Relaxed structures from a DFT study of Cu at the coincidence interface of Rh(111) with β-Si3N4(0001)

They can include metastable forms and reference structures, such as a clean host or a free molecule. Learned potentials proposed many of the starting structures, and made any amorphous part.

A periodic cell (CuN96Rh124Si72), relaxed in r2SCAN with the first 67 atoms held:
293
Lattice="13.4368 0 0 -6.7184 11.6366 0 0 0 22.7301" pbc="T T T"
Rh 10.272 2.327 1.402
Rh 6.217 4.758 1.366
Rh -0.51 6.887 1.366
Rh 3.595 9.337 1.402
Rh -5.709 11.634 1.366
Rh -0.433 11.614 1.402
Rh -0.466 2.345 1.535
Rh 4.921 2.306 1.535
Rh 8.904 4.659 1.485
Rh 2.261 6.991 1.535
Rh -1.768 9.264 1.485
Rh 6.298 9.356 1.485
Rh 11.728 0.051 1.618
Rh 7.529 2.377 1.618
Rh 0.896 9.215 1.618
Rh 3.647 0.031 1.661
Rh 8.957 0.002 1.681
Rh 2.267 2.318 1.717
Rh -1.8 4.586 1.661
Rh 0.871 4.637 1.717
Rh 3.578 4.687 1.717
Rh -3.114 6.835 1.651
Rh 4.869 7.025 1.661
Rh 7.474 7.039 1.651
Rh -4.362 9.404 1.651
N 11.208 1.064 20.898
N 2.041 1.397 20.892
N 6.912 1.42 20.898
N 4.489 4.951 20.892
N 0.186 5.294 20.892
N 8.804 5.269 20.897
N -2.246 8.872 20.897
N 6.876 9.138 20.897
N 2.033 9.158 20.898
Si 5.164 1.6 20.961
Si -1.199 2.488 20.961
Si 9.484 3.67 20.998
Si -1.53 5.523 21.014
Si 5.545 6.323 21.014
Si 2.751 7.554 20.961
Si 5.152 9.348 20.998
Si -1.201 10.26 20.998
Si -4.018 11.432 21.014
N -2.229 3.908 21.07
N 4.496 7.736 21.07
N -2.269 11.634 21.07
N 2.239 3.881 22.198
N 8.957 0.002 22.286
Si 10.708 0.246 22.33
Si 7.87 1.396 22.33
Si 1.521 2.25 22.301
N -0.155 2.424 22.279
N 4.697 2.535 22.279
Si 4.01 4.075 22.301
Si 1.185 5.318 22.301
N 2.175 6.682 22.279
N -4.48 7.76 22.282
Si 1.574 10 22.33
N 9.006 2.753 22.417
Si 8.342 6.039 22.371
N 6.59 6.101 22.415
N -1.86 6.539 22.415
Si -2.683 8.087 22.371
Si 7.775 9.152 22.371
N 4.597 10.22 22.417
N -0.169 10.305 22.417
N -4.733 10.638 22.415
Rh 6.285 1.532 3.692
Rh 11.617 1.552 3.689
Rh 2.25 8.558 3.692
Rh 0.88 1.531 3.76
Rh 3.629 1.555 3.822
Rh 8.955 1.564 3.798
Rh -0.471 3.837 3.826
Rh 4.951 3.879 3.761
Rh 7.603 3.888 3.807
Rh 10.295 3.858 3.803
Rh -1.778 6.19 3.801
Rh 0.882 6.228 3.759
Rh 3.556 6.247 3.825
Rh 6.248 6.202 3.802
Rh 8.925 6.186 3.751
Rh -3.103 8.519 3.75
Rh -0.45 8.522 3.809
Rh 4.909 8.552 3.797
Rh 7.609 8.573 3.751
Rh -4.473 10.883 3.802
Rh -1.771 10.867 3.804
Rh 0.883 10.854 3.799
Rh 3.593 10.858 3.804
Rh 6.281 10.866 3.811
Rh 2.239 3.877 3.881
Rh 2.223 0.788 5.95
Rh 8.955 7.758 5.884
Rh 4.95 0.789 5.987
Rh 7.62 0.789 5.956
Rh 10.307 0.765 5.958
Rh 12.972 0.781 5.98
Rh 0.875 3.107 6.022
Rh 3.589 3.085 6.022
Rh 6.274 3.089 5.981
Rh 8.965 3.113 5.995
Rh 11.642 3.076 5.992
Rh -0.433 5.44 5.951
Rh 2.25 5.445 6.018
Rh 4.924 5.412 5.951
Rh 7.604 5.426 5.969
Rh 10.292 5.432 5.966
Rh -1.786 7.753 5.969
Rh 0.903 7.768 5.982
Rh 3.562 7.772 5.989
Rh 6.273 7.766 5.963
Rh -5.823 10.094 5.973
Rh -3.133 10.079 5.967
Rh -0.461 10.087 5.996
Rh 2.222 10.082 5.958
Rh 4.928 10.074 5.997
Rh 0.871 0.009 8.14
Rh 3.551 0.031 8.101
Rh 6.272 4.627 8.14
Rh -1.751 4.665 8.105
Rh 4.915 6.941 8.102
Rh -3.179 7.002 8.132
Rh -0.431 6.997 8.14
Rh 7.651 7.006 8.128
Rh -4.479 9.264 8.134
Rh 2.239 11.635 8.135
Rh 6.271 0.044 8.158
Rh 2.226 2.325 8.168
Rh 10.339 2.305 8.161
Rh 7.65 2.37 8.195
Rh 3.59 4.645 8.165
Rh 0.899 4.666 8.166
Rh 8.99 4.671 8.18
Rh -1.826 9.329 8.18
Rh 0.835 9.316 8.198
Rh 3.542 9.286 8.16
Rh 6.266 9.27 8.181
Rh 4.946 11.582 8.197
Rh -0.425 2.324 8.278
Rh 4.916 2.345 8.279
Rh 2.225 6.962 8.276
Rh 6.336 6.2 10.181
Rh -1.825 6.264 10.183
Rh -4.515 10.808 10.18
Rh 9.006 1.554 10.328
Rh 10.48 3.837 10.299
Cu 2.24 3.875 10.29
Rh 4.803 8.397 10.3
Rh 3.562 10.812 10.332
Rh 0.867 10.899 10.328
Rh -1.847 11.03 10.298
Rh 11.645 1.403 10.367
Rh 6.399 1.626 10.37
Rh 2.107 8.599 10.369
Rh 0.927 1.475 10.5
Rh 3.533 1.721 10.514
Rh -0.274 3.834 10.517
Rh 4.977 3.941 10.499
Rh 7.69 3.917 10.468
Rh 3.459 6.074 10.519
Rh 0.813 6.211 10.494
Rh 8.989 6.214 10.457
Rh 7.599 8.496 10.468
Rh -3.161 8.559 10.467
Rh -0.527 8.578 10.467
Rh 6.268 10.77 10.467
N 2.088 1.376 12.27
Si 9.312 3.689 12.328
N 4.479 4.998 12.267
N 0.148 5.257 12.268
N 8.634 5.274 12.282
Si -1.576 5.551 12.311
Si 5.596 6.344 12.31
N -2.161 8.716 12.282
N 6.968 9.283 12.282
Si 5.254 9.486 12.327
Si -1.131 10.1 12.328
Si -4.021 11.374 12.311
N 11.236 1.211 12.391
N 6.769 1.364 12.392
Si 5.078 1.561 12.366
Si -1.187 2.578 12.367
N 11.08 3.945 12.385
Si 2.828 7.496 12.367
N 4.597 7.824 12.384
N 2.154 9.06 12.391
N -2.24 11.5 12.384
N 8.958 0 13.616
N 2.239 3.878 13.605
Si 10.698 0.244 13.677
Si 7.877 1.385 13.678
Si 1.563 2.28 13.676
Si 3.96 4.091 13.675
Si 1.193 5.262 13.675
Si 8.232 6.166 13.707
N -4.479 7.758 13.656
Si -2.737 7.924 13.707
Si 7.943 9.183 13.707
Si 1.581 10.008 13.677
N -0.171 2.506 13.77
N 4.633 2.478 13.768
N 8.877 2.829 13.755
N -2.032 6.347 13.779
N 6.513 6.342 13.778
N 2.254 6.653 13.768
N -0.169 10.152 13.755
N 4.729 10.292 13.755
N -4.482 10.582 13.779
N 2.009 1.417 15.149
N 4.486 4.911 15.148
N 0.222 5.309 15.148
N 4.49 0 15.153
N 11.199 1.043 15.169
N 6.934 1.419 15.169
Si 5.192 1.615 15.184
Si -1.199 2.454 15.184
Si 9.434 3.686 15.176
N 11.191 3.869 15.154
N 8.725 5.298 15.159
Si -1.529 5.476 15.192
Si 5.507 6.343 15.191
Si 2.723 7.569 15.184
N 4.473 7.767 15.153
N -2.231 8.786 15.159
N 2.022 9.175 15.168
N 6.943 9.19 15.159
Si 5.192 9.381 15.176
Si -1.191 10.207 15.175
Si -3.979 11.454 15.192
N 8.957 0 16.591
Si 10.704 0.193 16.598
Si 7.918 1.417 16.599
Si 1.531 2.269 16.593
N -0.22 2.443 16.621
N 4.712 2.468 16.62
N 8.94 2.852 16.625
N 2.239 3.879 16.582
Si 3.988 4.071 16.593
Si 1.198 5.298 16.593
Si 8.248 6.149 16.604
N -2.005 6.342 16.631
N 6.494 6.324 16.631
N 2.224 6.727 16.62
N -4.479 7.758 16.6
Si -2.731 7.948 16.604
Si 7.919 9.177 16.605
Si 1.532 10.028 16.598
N -0.221 10.197 16.624
N 4.717 10.226 16.624
N -4.49 10.609 16.631
N 11.211 1.027 18.045
N 2.001 1.409 18.04
N 6.941 1.44 18.046
N 4.498 4.909 18.039
N 0.218 5.322 18.039
N 8.722 5.291 18.048
N -2.225 8.789 18.048
N 2.001 9.172 18.045
N 6.937 9.196 18.048
N 4.477 -0.001 18.085
Si 5.188 1.609 18.062
Si -1.202 2.462 18.061
Si 9.45 3.688 18.073
N -2.241 3.882 18.085
Si -1.534 5.494 18.085
Si 5.523 6.34 18.084
Si 2.731 7.569 18.061
N 4.481 7.758 18.085
Si 5.186 9.367 18.073
Si -1.201 10.22 18.073
Si -3.991 11.442 18.085
N 8.957 0.001 19.508
Si 10.706 0.184 19.48
Si 7.925 1.425 19.48
Si 1.524 2.269 19.476
N -0.226 2.453 19.494
N 4.708 2.46 19.494
N 8.961 2.845 19.523
N 2.239 3.88 19.49
Si 3.992 4.067 19.476
Si 1.2 5.305 19.476
Si 8.258 6.146 19.492
N 6.508 6.319 19.532
N -2.008 6.358 19.532
N 2.235 6.729 19.494
N -4.48 7.759 19.511
Si -2.733 7.96 19.492
Si 7.909 9.171 19.492
Si 1.523 10.032 19.48
N -0.226 10.22 19.523
N 4.699 10.213 19.523
N -4.503 10.6 19.532

A periodic cell (CuN96Rh124Si72), relaxed in r2SCAN with the first 67 atoms held:
293
Lattice="13.4368 0 0 -6.7184 11.6366 0 0 0 22.7301" pbc="T T T"
Rh 10.272 2.327 1.402
Rh 6.217 4.758 1.366
Rh -0.51 6.887 1.366
Rh 3.595 9.337 1.402
Rh -5.709 11.634 1.366
Rh -0.433 11.614 1.402
Rh -0.466 2.345 1.535
Rh 4.921 2.306 1.535
Rh 8.904 4.659 1.485
Rh 2.261 6.991 1.535
Rh -1.768 9.264 1.485
Rh 6.298 9.356 1.485
Rh 11.728 0.051 1.618
Rh 7.529 2.377 1.618
Rh 0.896 9.215 1.618
Rh 3.647 0.031 1.661
Rh 8.957 0.002 1.681
Rh 2.267 2.318 1.717
Rh -1.8 4.586 1.661
Rh 0.871 4.637 1.717
Rh 3.578 4.687 1.717
Rh -3.114 6.835 1.651
Rh 4.869 7.025 1.661
Rh 7.474 7.039 1.651
Rh -4.362 9.404 1.651
N 11.208 1.064 20.898
N 2.041 1.397 20.892
N 6.912 1.42 20.898
N 4.489 4.951 20.892
N 0.186 5.294 20.892
N 8.804 5.269 20.897
N -2.246 8.872 20.897
N 6.876 9.138 20.897
N 2.033 9.158 20.898
Si 5.164 1.6 20.961
Si -1.199 2.488 20.961
Si 9.484 3.67 20.998
Si -1.53 5.523 21.014
Si 5.545 6.323 21.014
Si 2.751 7.554 20.961
Si 5.152 9.348 20.998
Si -1.201 10.26 20.998
Si -4.018 11.432 21.014
N -2.229 3.908 21.07
N 4.496 7.736 21.07
N -2.269 11.634 21.07
N 2.239 3.881 22.198
N 8.957 0.002 22.286
Si 10.708 0.246 22.33
Si 7.87 1.396 22.33
Si 1.521 2.25 22.301
N -0.155 2.424 22.279
N 4.697 2.535 22.279
Si 4.01 4.075 22.301
Si 1.185 5.318 22.301
N 2.175 6.682 22.279
N -4.48 7.76 22.282
Si 1.574 10 22.33
N 9.006 2.753 22.417
Si 8.342 6.039 22.371
N 6.59 6.101 22.415
N -1.86 6.539 22.415
Si -2.683 8.087 22.371
Si 7.775 9.152 22.371
N 4.597 10.22 22.417
N -0.169 10.305 22.417
N -4.733 10.638 22.415
Rh 6.287 1.531 3.69
Rh 11.617 1.548 3.694
Rh -3.103 8.518 3.749
Rh 2.254 8.556 3.688
Rh 0.884 1.532 3.764
Rh 3.635 1.549 3.828
Rh 8.956 1.562 3.797
Rh -0.469 3.837 3.827
Rh 4.951 3.879 3.763
Rh 7.606 3.886 3.808
Rh 10.297 3.857 3.804
Rh -1.782 6.19 3.791
Rh 0.886 6.226 3.77
Rh 3.562 6.244 3.827
Rh 6.255 6.202 3.795
Rh 8.928 6.184 3.751
Rh -0.453 8.518 3.799
Rh 4.912 8.549 3.798
Rh 7.611 8.57 3.751
Rh -4.473 10.876 3.792
Rh -1.771 10.863 3.797
Rh 0.886 10.852 3.8
Rh 3.595 10.856 3.801
Rh 6.286 10.864 3.807
Rh 2.241 3.874 3.877
Rh -4.478 7.757 5.884
Rh 2.222 0.787 5.95
Rh 4.951 0.787 5.975
Rh 7.622 0.785 5.956
Rh 10.314 0.766 5.954
Rh 12.973 0.777 5.981
Rh 0.875 3.102 6.016
Rh 3.593 3.081 6.017
Rh 6.278 3.084 5.986
Rh 8.965 3.109 5.997
Rh 11.642 3.074 5.994
Rh -0.43 5.433 5.952
Rh 2.254 5.444 6.01
Rh 4.925 5.407 5.955
Rh 7.606 5.425 5.966
Rh 10.296 5.429 5.967
Rh -1.783 7.75 5.964
Rh 0.906 7.762 5.963
Rh 3.566 7.773 5.989
Rh 6.277 7.762 5.962
Rh -5.819 10.093 5.971
Rh -3.129 10.078 5.965
Rh -0.458 10.086 5.989
Rh 2.222 10.082 5.959
Rh 4.931 10.073 5.992
Rh 0.875 0.008 8.135
Rh 3.56 0.027 8.097
Rh 6.278 0.038 8.143
Rh 6.275 4.625 8.136
Rh -1.748 4.666 8.101
Rh 4.922 6.94 8.098
Rh -3.169 7.003 8.134
Rh -0.424 6.995 8.131
Rh 7.656 7.002 8.131
Rh -4.473 9.262 8.134
Rh 2.236 11.63 8.14
Rh 2.233 2.32 8.168
Rh 10.341 2.3 8.162
Rh 7.655 2.362 8.206
Rh 3.592 4.641 8.159
Rh 0.905 4.668 8.165
Rh 8.995 4.669 8.182
Rh -1.81 9.335 8.185
Rh 0.848 9.309 8.16
Rh 3.543 9.288 8.162
Rh 6.269 9.268 8.18
Rh 4.944 11.58 8.196
Rh -0.424 2.322 8.274
Rh 4.928 2.333 8.278
Rh 2.228 6.966 8.268
Rh 6.341 6.197 10.185
Rh -1.811 6.277 10.187
Rh -4.509 10.805 10.182
Rh 9.022 1.553 10.325
Rh 10.477 3.848 10.297
Rh 2.246 3.871 10.297
Rh 4.816 8.402 10.294
Rh 2.122 8.633 10.345
Rh 3.578 10.812 10.329
Cu 0.876 10.897 10.318
Rh -1.821 11.005 10.296
Rh 11.647 1.404 10.364
Rh 6.425 1.59 10.364
Rh -0.501 8.604 10.434
Rh 6.278 10.78 10.449
Rh 0.941 1.471 10.508
Rh 3.559 1.694 10.505
Rh -0.29 3.83 10.518
Rh 4.989 3.933 10.518
Rh 7.692 3.906 10.464
Rh 3.482 6.09 10.511
Rh 0.817 6.22 10.51
Rh 8.993 6.209 10.456
Rh 7.599 8.498 10.469
Rh -3.148 8.561 10.469
N 2.073 1.366 12.282
Si 9.308 3.695 12.331
N 4.487 4.994 12.276
N 0.138 5.274 12.276
N 8.628 5.278 12.284
Si -1.585 5.56 12.317
Si 5.591 6.348 12.313
N -2.207 8.719 12.303
N 6.962 9.275 12.287
Si 5.251 9.485 12.325
Si -1.168 10.081 12.334
Si -4.026 11.372 12.316
N 11.226 1.216 12.388
N 6.765 1.403 12.395
Si 5.078 1.569 12.366
Si -1.196 2.583 12.368
N 11.074 3.952 12.384
Si 2.811 7.503 12.355
N 4.584 7.825 12.378
N 2.137 9.066 12.375
N -2.244 11.505 12.38
N 8.948 0.003 13.607
N 2.231 3.881 13.586
Si 10.69 0.245 13.674
Si 7.87 1.392 13.677
Si 1.553 2.279 13.678
Si 3.957 4.092 13.677
Si 1.186 5.27 13.675
Si 8.221 6.164 13.711
N 8.942 7.754 13.671
Si -2.758 7.921 13.723
Si 7.934 9.181 13.712
Si 1.57 10.01 13.668
N -0.181 10.153 13.744
N -0.18 2.508 13.771
N 4.62 2.476 13.772
N 8.877 2.83 13.757
N -2.044 6.348 13.787
N 6.504 6.345 13.781
N 2.249 6.658 13.763
N 4.723 10.294 13.751
N -4.486 10.578 13.783
N 0.218 5.311 15.15
N 4.484 0 15.154
N 11.192 1.044 15.167
N 2.002 1.418 15.151
N 6.928 1.422 15.169
Si 5.186 1.615 15.185
Si -1.205 2.454 15.186
Si 9.43 3.687 15.178
N 11.186 3.87 15.157
N 4.478 4.912 15.15
N 8.717 5.296 15.161
Si -1.534 5.477 15.196
Si 5.499 6.346 15.193
Si 2.717 7.572 15.179
N 4.466 7.771 15.152
N -2.239 8.787 15.166
N 2.014 9.178 15.161
N 6.935 9.193 15.163
Si 5.186 9.384 15.175
Si -1.197 10.207 15.174
Si -3.985 11.453 15.194
N 8.953 0.002 16.588
Si 10.699 0.194 16.598
Si 7.913 1.418 16.598
Si 1.526 2.269 16.595
N -0.225 2.443 16.621
N 4.708 2.468 16.622
N 8.937 2.851 16.626
N 2.234 3.88 16.579
Si 3.983 4.071 16.595
Si 1.195 5.3 16.593
Si 8.242 6.149 16.606
N -2.01 6.342 16.635
N 6.488 6.325 16.631
N 2.22 6.73 16.618
N 8.953 7.759 16.605
Si -2.735 7.949 16.61
Si 7.914 9.178 16.607
Si 1.528 10.03 16.594
N -0.225 10.197 16.622
N 4.711 10.228 16.625
N -4.494 10.61 16.634
N 11.208 1.028 18.045
N 1.998 1.41 18.04
N 6.939 1.44 18.046
N 4.494 4.91 18.04
N 0.216 5.322 18.04
N 8.719 5.29 18.049
N 1.998 9.174 18.042
N 6.934 9.197 18.05
N 4.474 0 18.086
Si 5.185 1.61 18.062
Si -1.205 2.462 18.063
Si 9.447 3.688 18.074
N 11.194 3.882 18.087
Si -1.536 5.494 18.087
Si 5.519 6.341 18.085
Si 2.728 7.57 18.059
N 4.477 7.759 18.085
N -2.226 8.79 18.051
Si 5.182 9.368 18.073
Si -1.203 10.221 18.073
Si -3.994 11.443 18.085
N 8.956 0.001 19.508
Si 10.705 0.184 19.481
Si 7.923 1.425 19.48
Si 1.522 2.269 19.476
N -0.227 2.453 19.494
N 4.706 2.46 19.495
N 8.96 2.845 19.524
N 2.237 3.881 19.489
Si 3.991 4.067 19.476
Si 1.2 5.306 19.476
Si 8.256 6.146 19.492
N 6.506 6.319 19.532
N -2.009 6.359 19.534
N 2.233 6.73 19.493
N -4.481 7.759 19.514
Si -2.734 7.96 19.494
Si 7.908 9.172 19.492
Si 1.522 10.032 19.479
N -0.226 10.22 19.523
N 4.697 10.213 19.524
N -4.504 10.6 19.533

A periodic cell (CuN96Rh124Si72), relaxed in r2SCAN with the first 67 atoms held:
293
Lattice="13.4368 0 0 -6.7184 11.6366 0 0 0 22.7301" pbc="T T T"
Rh 10.272 2.327 1.402
Rh 6.217 4.758 1.366
Rh -0.51 6.887 1.366
Rh 3.595 9.337 1.402
Rh -5.709 11.634 1.366
Rh -0.433 11.614 1.402
Rh -0.466 2.345 1.535
Rh 4.921 2.306 1.535
Rh 8.904 4.659 1.485
Rh 2.261 6.991 1.535
Rh -1.768 9.264 1.485
Rh 6.298 9.356 1.485
Rh 11.728 0.051 1.618
Rh 7.529 2.377 1.618
Rh 0.896 9.215 1.618
Rh 3.647 0.031 1.661
Rh 8.957 0.002 1.681
Rh 2.267 2.318 1.717
Rh -1.8 4.586 1.661
Rh 0.871 4.637 1.717
Rh 3.578 4.687 1.717
Rh -3.114 6.835 1.651
Rh 4.869 7.025 1.661
Rh 7.474 7.039 1.651
Rh -4.362 9.404 1.651
N 11.208 1.064 20.898
N 2.041 1.397 20.892
N 6.912 1.42 20.898
N 4.489 4.951 20.892
N 0.186 5.294 20.892
N 8.804 5.269 20.897
N -2.246 8.872 20.897
N 6.876 9.138 20.897
N 2.033 9.158 20.898
Si 5.164 1.6 20.961
Si -1.199 2.488 20.961
Si 9.484 3.67 20.998
Si -1.53 5.523 21.014
Si 5.545 6.323 21.014
Si 2.751 7.554 20.961
Si 5.152 9.348 20.998
Si -1.201 10.26 20.998
Si -4.018 11.432 21.014
N -2.229 3.908 21.07
N 4.496 7.736 21.07
N -2.269 11.634 21.07
N 2.239 3.881 22.198
N 8.957 0.002 22.286
Si 10.708 0.246 22.33
Si 7.87 1.396 22.33
Si 1.521 2.25 22.301
N -0.155 2.424 22.279
N 4.697 2.535 22.279
Si 4.01 4.075 22.301
Si 1.185 5.318 22.301
N 2.175 6.682 22.279
N -4.48 7.76 22.282
Si 1.574 10 22.33
N 9.006 2.753 22.417
Si 8.342 6.039 22.371
N 6.59 6.101 22.415
N -1.86 6.539 22.415
Si -2.683 8.087 22.371
Si 7.775 9.152 22.371
N 4.597 10.22 22.417
N -0.169 10.305 22.417
N -4.733 10.638 22.415
Rh 6.285 1.531 3.696
Rh 11.617 1.551 3.688
Rh 8.925 6.182 3.75
Rh -3.102 8.511 3.748
Rh 2.249 8.557 3.692
Rh 7.609 8.572 3.749
Rh 0.882 1.532 3.768
Rh 3.626 1.549 3.828
Rh 8.954 1.564 3.796
Rh -0.469 3.838 3.828
Rh 4.946 3.877 3.766
Rh 7.602 3.887 3.807
Rh 10.296 3.857 3.803
Rh -1.78 6.189 3.79
Rh 0.884 6.223 3.762
Rh 3.559 6.246 3.826
Rh 6.252 6.202 3.794
Rh -0.451 8.519 3.809
Rh 4.909 8.549 3.797
Rh -4.47 10.878 3.797
Rh -1.775 10.867 3.806
Rh 0.883 10.853 3.799
Rh 3.593 10.857 3.802
Rh 6.284 10.864 3.809
Rh 2.241 3.874 3.879
Rh -4.48 7.757 5.884
Rh 2.228 0.777 5.968
Rh 4.952 0.779 5.983
Rh 7.622 0.788 5.959
Rh 10.309 0.766 5.952
Rh 12.972 0.781 5.978
Rh 0.876 3.1 6.018
Rh 3.591 3.07 6.026
Rh 6.275 3.085 5.987
Rh 8.964 3.113 5.993
Rh 11.641 3.076 5.99
Rh -0.429 5.436 5.951
Rh 2.253 5.445 6.011
Rh 4.922 5.407 5.954
Rh 7.604 5.426 5.961
Rh 10.294 5.434 5.964
Rh -1.785 7.751 5.968
Rh 0.903 7.77 5.981
Rh 3.562 7.774 5.988
Rh 6.275 7.764 5.961
Rh -5.817 10.097 5.973
Rh -3.134 10.075 5.965
Rh -0.465 10.086 6
Rh 2.221 10.083 5.957
Rh 4.931 10.074 5.991
Rh 0.863 0.008 8.129
Cu 3.565 0.048 8.092
Rh 8.967 0.001 8.134
Rh 6.276 4.634 8.137
Rh -1.755 4.667 8.098
Rh 4.918 6.945 8.097
Rh -3.176 7.006 8.131
Rh -0.429 6.993 8.137
Rh 7.651 7.008 8.129
Rh -4.483 9.268 8.128
Rh 6.28 0.046 8.156
Rh 2.229 2.324 8.169
Rh 10.336 2.308 8.158
Rh 7.65 2.37 8.191
Rh 3.591 4.644 8.164
Rh 0.899 4.668 8.164
Rh 8.995 4.673 8.178
Rh -1.824 9.337 8.175
Rh 0.835 9.318 8.202
Rh 3.543 9.287 8.158
Rh 6.267 9.273 8.183
Rh 4.934 11.585 8.188
Rh -0.428 2.321 8.27
Rh 4.928 2.343 8.273
Rh 2.228 6.968 8.271
Rh 6.341 6.207 10.185
Rh -1.825 6.266 10.182
Rh -4.497 10.83 10.156
Rh 9.002 1.556 10.325
Rh 10.47 3.845 10.295
Rh 2.244 3.878 10.297
Rh 4.812 8.404 10.296
Rh 3.567 10.81 10.335
Rh 0.87 10.896 10.33
Rh -1.862 11.025 10.265
Rh 11.635 1.407 10.362
Rh 6.397 1.617 10.359
Rh -3.158 8.577 10.445
Rh 2.11 8.602 10.363
Rh 6.262 10.784 10.431
Rh 0.931 1.471 10.5
Rh 3.543 1.704 10.511
Rh -0.298 3.83 10.511
Rh 7.684 3.913 10.453
Rh 4.983 3.951 10.509
Rh 3.468 6.098 10.519
Rh 0.808 6.212 10.509
Rh 8.99 6.212 10.459
Rh 7.592 8.505 10.474
Rh -0.52 8.578 10.468
N 2.068 1.363 12.276
Si 9.306 3.694 12.326
N 4.493 4.999 12.276
N 0.141 5.269 12.275
N 8.635 5.28 12.284
Si -1.581 5.553 12.312
Si 5.601 6.35 12.315
N -2.163 8.722 12.272
N 6.969 9.267 12.291
Si 5.262 9.488 12.325
Si -1.137 10.11 12.309
Si -4.034 11.366 12.302
N 11.234 1.21 12.389
N 6.765 1.359 12.388
Si 5.074 1.561 12.364
Si -1.193 2.579 12.367
N 11.075 3.947 12.382
Si 2.828 7.5 12.369
N 4.596 7.827 12.382
N 2.15 9.06 12.388
N -2.252 11.504 12.364
N 8.956 0.001 13.612
N 2.237 3.878 13.582
Si 10.697 0.244 13.675
Si 7.873 1.385 13.674
Si 1.556 2.277 13.673
Si 3.963 4.092 13.674
Si 1.191 5.267 13.674
Si 8.234 6.17 13.709
N -4.475 7.759 13.659
Si -2.735 7.929 13.702
Si 7.943 9.177 13.712
Si 1.575 10.009 13.672
N -0.175 10.158 13.742
N -0.176 2.51 13.769
N 4.631 2.477 13.767
N 8.871 2.831 13.752
N 6.516 6.348 13.783
N -2.034 6.35 13.779
N 2.256 6.653 13.769
N 4.731 10.294 13.752
N -4.482 10.578 13.777
N 4.489 0.001 15.149
N 2.006 1.418 15.147
N 4.485 4.911 15.148
N 0.221 5.309 15.148
N 11.196 1.045 15.167
N 6.932 1.419 15.167
Si 5.191 1.614 15.182
Si -1.202 2.455 15.184
Si 9.431 3.687 15.174
N 11.188 3.871 15.152
N 8.724 5.298 15.16
Si -1.531 5.478 15.191
Si 5.506 6.345 15.193
Si 2.722 7.571 15.184
N 4.471 7.77 15.153
N -2.23 8.788 15.155
N 2.018 9.176 15.165
N 6.942 9.189 15.162
Si 5.192 9.382 15.174
Si -1.192 10.209 15.168
Si -3.98 11.453 15.188
N 8.956 0.001 16.589
Si 10.702 0.194 16.597
Si 7.916 1.417 16.597
Si 1.529 2.269 16.592
N -0.222 2.444 16.62
N 4.712 2.468 16.619
N 8.939 2.852 16.623
N 2.238 3.88 16.577
Si 3.987 4.071 16.593
Si 1.197 5.299 16.593
Si 8.247 6.15 16.605
N -2.005 6.343 16.63
N 6.493 6.324 16.632
N 2.224 6.729 16.62
N -4.48 7.759 16.601
Si -2.731 7.95 16.602
Si 7.918 9.179 16.605
Si 1.53 10.03 16.596
N -0.223 10.199 16.62
N 4.715 10.227 16.623
N -4.49 10.61 16.63
N 11.21 1.028 18.045
N 2 1.41 18.038
N 6.941 1.44 18.045
N 4.497 4.909 18.039
N 0.218 5.322 18.039
N 8.722 5.291 18.048
N -2.225 8.79 18.046
N 1.999 9.173 18.044
N 6.937 9.197 18.049
N 4.476 0 18.084
Si 5.187 1.61 18.061
Si -1.203 2.462 18.061
Si 9.449 3.689 18.072
N -2.241 3.883 18.085
Si -1.534 5.495 18.084
Si 5.522 6.34 18.085
Si 2.73 7.57 18.061
N 4.48 7.759 18.085
Si 5.185 9.368 18.072
Si -1.201 10.221 18.07
Si -3.991 11.443 18.083
N 8.957 0.002 19.508
Si 10.706 0.184 19.48
Si 7.924 1.425 19.48
Si 1.523 2.269 19.475
N -0.226 2.453 19.493
N 4.707 2.46 19.493
N 8.961 2.845 19.523
N 2.238 3.88 19.489
Si 3.992 4.067 19.476
Si 1.2 5.306 19.475
Si 8.257 6.146 19.492
N 6.508 6.319 19.532
N -2.008 6.359 19.532
N 2.234 6.729 19.494
N -4.48 7.76 19.513
Si -2.732 7.961 19.491
Si 7.909 9.172 19.492
Si 1.522 10.032 19.48
N -0.226 10.22 19.522
N 4.698 10.213 19.523
N -4.503 10.601 19.532
